Relaxed structures: P-6m2 NbN(10-10) on 4H SiC(10-10)

11 cells of NbN(10-10) on 3 of SiC(10-10), with [1-21-1] along [1-210]; the film is strained by +0.8% and −1.2% in the plane and +0.2% along its normal. The learned potential PET-MAD placed the film on the substrate, for up to three pairs of terminations. DFT then relaxed up to 6 Å on each side of the interface, with the rest of the substrate held and the rest of the film rigid, and the same atoms of each slab alone.

The strained slab of P-6m2 NbN(10-10) alone (55 N and 55 Nb atoms), relaxed in r2SCAN+rVV10:
110
Lattice="-9.2219 0 0 -3.074 -10.0628 0 0 0 24" pbc="T T F"
N -11.693 -9.352 6.567
N -8.898 -8.438 6.567
N -6.103 -7.523 6.567
N -3.309 -6.608 6.567
N -9.736 -5.693 6.567
N -6.942 -4.778 6.567
N -4.147 -3.864 6.567
N -1.353 -2.949 6.567
N -7.78 -2.034 6.567
N -4.986 -1.119 6.567
N -2.191 -0.204 6.567
Nb -7.082 -9.352 7.169
Nb -4.287 -8.437 7.169
Nb -10.715 -7.522 7.169
Nb -7.92 -6.608 7.169
Nb -5.125 -5.693 7.169
Nb -2.331 -4.778 7.169
Nb -8.758 -3.863 7.169
Nb -5.964 -2.948 7.169
Nb -3.169 -2.034 7.169
Nb -0.375 -1.119 7.169
Nb -6.802 -0.204 7.169
N -3.868 -9.81 8.931
N -10.295 -8.895 8.931
N -7.501 -7.98 8.931
N -4.706 -7.066 8.931
N -1.912 -6.151 8.931
N -8.339 -5.236 8.931
N -5.545 -4.321 8.931
N -2.75 -3.406 8.931
N -9.178 -2.491 8.931
N -6.383 -1.577 8.931
N -3.589 -0.662 8.931
Nb -8.479 -9.81 9.779
Nb -5.684 -8.895 9.779
Nb -2.89 -7.98 9.779
Nb -9.317 -7.065 9.779
Nb -6.523 -6.151 9.779
Nb -3.728 -5.236 9.779
Nb -10.155 -4.321 9.779
Nb -7.361 -3.406 9.779
Nb -4.566 -2.491 9.779
Nb -1.772 -1.577 9.779
Nb -8.199 -0.662 9.779
N -11.691 -9.352 11.495
N -8.897 -8.438 11.495
N -6.102 -7.523 11.495
N -3.308 -6.608 11.495
N -9.735 -5.693 11.495
N -6.941 -4.778 11.495
N -4.146 -3.864 11.495
N -1.351 -2.949 11.495
N -7.779 -2.034 11.495
N -4.984 -1.119 11.495
N -2.19 -0.204 11.495
Nb -7.084 -9.352 12.348
Nb -4.289 -8.438 12.348
Nb -10.716 -7.523 12.348
Nb -7.922 -6.608 12.348
Nb -5.127 -5.693 12.348
Nb -2.333 -4.779 12.348
Nb -8.76 -3.864 12.348
Nb -5.966 -2.949 12.348
Nb -3.171 -2.034 12.348
Nb -0.377 -1.119 12.348
Nb -6.804 -0.204 12.348
N -3.871 -9.81 14.053
N -10.298 -8.895 14.053
N -7.504 -7.981 14.053
N -4.709 -7.066 14.053
N -1.915 -6.151 14.053
N -8.342 -5.236 14.053
N -5.547 -4.321 14.053
N -2.753 -3.407 14.053
N -9.18 -2.492 14.053
N -6.386 -1.577 14.053
N -3.591 -0.662 14.053
Nb -8.482 -9.81 14.915
Nb -5.688 -8.895 14.915
Nb -2.893 -7.98 14.915
Nb -9.32 -7.065 14.915
Nb -6.526 -6.151 14.915
Nb -3.731 -5.236 14.915
Nb -10.159 -4.321 14.915
Nb -7.364 -3.406 14.915
Nb -4.57 -2.491 14.915
Nb -1.775 -1.577 14.915
Nb -8.203 -0.662 14.915
N -11.695 -9.352 16.599
N -8.901 -8.437 16.599
N -6.106 -7.522 16.599
N -3.312 -6.607 16.599
N -9.739 -5.693 16.599
N -6.944 -4.778 16.599
N -4.15 -3.863 16.599
N -1.355 -2.948 16.599
N -7.783 -2.033 16.599
N -4.988 -1.119 16.599
N -2.194 -0.204 16.599
Nb -7.083 -9.349 17.448
Nb -4.288 -8.434 17.448
Nb -10.716 -7.519 17.448
Nb -7.921 -6.604 17.448
Nb -5.127 -5.69 17.448
Nb -2.332 -4.775 17.448
Nb -8.76 -3.86 17.448
Nb -5.965 -2.945 17.448
Nb -3.171 -2.03 17.448
Nb -0.376 -1.116 17.448
Nb -6.803 -0.201 17.448
